Relaxed crystal structures

Co2TiSn (Fm-3m), relaxed in PBEsol:
{"group": "Fm-3m", "cell": {"a": 6.006}, "sites": [["Sn", "4a", 0, 0, 0], ["Ti", "4b", 0.5, 0.5, 0.5], ["Co", "8c", 0.25, 0.25, 0.25]]}

KNaTi2Te4 (P-3m1), relaxed in r2SCAN:
{"group": "P-3m1", "cell": {"a": 4.113, "c": 15.724}, "sites": [["Na", "1a", 0, 0, 0], ["K", "1b", 0, 0, 0.5], ["Ti", "2c", 0, 0, 0.2375], ["Te", "2d", "1/3", "2/3", 0.1362], ["Te", "2d", "1/3", "2/3", 0.6615]]}

Cs6Ti7Te14 (R-3), relaxed in r2SCAN:
{"group": "R-3", "cell": {"a": 10.894, "c": 26.875}, "sites": [["Cs", "18f", 0.2735, 0.8601, -0.0002], ["Ti", "3b", 0, 0, 0.5], ["Ti", "18f", 0.2923, 0.8645, 0.4987], ["Te", "6c", 0, 0, 0.2266], ["Te", "18f", 0.2833, 0.8557, 0.2256], ["Te", "18f", 0.71, 0.1464, 0.2246]]}

Na7CaTi8Te16 (P-3m1), relaxed in r2SCAN:
{"group": "P-3m1", "cell": {"a": 8.174, "c": 14.935}, "sites": [["Ca", "1a", 0, 0, 0], ["Na", "3e", 0.5, 0, 0], ["Na", "1b", 0, 0, 0.5], ["Na", "3f", 0.5, 0, 0.5], ["Ti", "2c", 0, 0, 0.2484], ["Ti", "6i", 0.5145, 0.4855, 0.2499], ["Te", "6i", 0.1674, 0.8326, 0.1438], ["Te", "2d", "1/3", "2/3", 0.8678], ["Te", "6i", 0.8338, 0.1662, 0.3594], ["Te", "2d", "1/3", "2/3", 0.3446]]}

KTiTe2 (P2/c), relaxed in r2SCAN:
{"group": "P2/c", "cell": {"a": 8.495, "b": 8.343, "c": 7.143, "beta": 106.37}, "sites": [["K", "2e", 0, 0.1169, 0.25], ["K", "2e", 0, 0.6292, 0.25], ["Ti", "2f", 0.5, 0.3966, 0.25], ["Ti", "2f", 0.5, 0.8666, 0.25], ["Te", "4g", 0.2995, 0.3744, 0.5132], ["Te", "4g", 0.3143, 0.1288, 0.0227]]}

KNaTi2Te4 (P2/c), relaxed in r2SCAN:
{"group": "P2/c", "cell": {"a": 8.209, "b": 8.274, "c": 7.081, "beta": 106.72}, "sites": [["K", "2e", 0, 0.1157, 0.25], ["Na", "2e", 0, 0.6281, 0.25], ["Ti", "2f", 0.5, 0.3972, 0.25], ["Ti", "2f", 0.5, 0.862, 0.25], ["Te", "4g", 0.2859, 0.3798, 0.5123], ["Te", "4g", 0.3089, 0.1324, 0.0198]]}
